Relaxed point defects in Ca2AgMgCd2As4 (C2/m)

Each is one defect in a periodic cell, named by the atoms that it adds and removes. Nearby atoms may have rearranged, and its site needn't be the most stable one. Unless it was free, the lattice is the bulk crystal's, which may come from another functional.

One Ca vacancy (Ag6As24Ca11Cd12Mg6), relaxed in r2SCAN:
59
Lattice="7.5286 -4.3508 7.1599 -0.0043 8.7016 7.1578 -15.0573 -17.4033 -14.3197" pbc="T T T"
Cd -13.811 -15.239 -11.748
Ag -12.566 -13.083 -9.824
As -10.065 -13.052 -8.917
As -13.764 -10.892 -8.896
As -10.077 -17.406 -8.833
Ca -7.527 -13.049 -7.152
Ca -11.303 -10.874 -7.156
Ca -7.529 -8.702 -7.16
As -8.805 -15.201 -5.42
As -8.806 -10.902 -5.417
As -12.466 -8.704 -5.39
Cd -6.265 -15.28 -4.494
Mg -10.075 -13.049 -4.467
Cd -6.257 -10.831 -4.493
Ag -9.99 -8.718 -4.479
Cd -6.254 -6.566 -4.519
Ag -5.014 -8.681 -2.66
Mg -4.98 -4.344 -2.692
Mg -5.03 -13.051 -2.639
Cd -8.773 -10.883 -2.571
Cd -8.792 -6.568 -2.639
As -2.526 -8.7 -1.771
As -2.554 -13.053 -1.673
As -6.232 -10.86 -1.734
As -6.25 -6.498 -1.73
As -2.546 -4.345 -1.673
As -6.248 -2.198 -1.736
Ca -3.769 -10.886 -0.006
Ca -7.526 -8.709 0.004
Ca -3.766 -6.526 -0.001
Ca -0.007 -4.344 -0.006
Ca -3.764 -2.167 0.004
As -1.285 -10.855 1.734
As -4.987 -8.708 1.671
As -1.283 -6.554 1.728
As -1.301 -2.192 1.732
As -4.979 0.001 1.671
As -5.007 -4.353 1.769
Cd 1.259 -6.484 2.637
Cd 1.24 -2.17 2.569
Mg -2.503 -0.002 2.637
Mg -2.553 -8.708 2.69
Ag -2.519 -4.371 2.658
Cd -1.279 -6.486 4.517
Ag 2.457 -4.334 4.477
Cd -1.276 -2.222 4.491
Mg 2.542 -0.003 4.465
Cd -1.268 2.228 4.492
As 4.933 -4.348 5.388
As 1.273 -2.151 5.415
As 1.272 2.148 5.418
Ca -0.006 -0.004 7.15
Ca 3.77 -2.178 7.154
Ca 3.762 2.175 7.159
As 2.544 4.354 8.831
As 6.231 -2.16 8.894
As 2.532 0 8.915
Ag 5.033 0.031 9.822
Cd 6.278 2.187 11.746
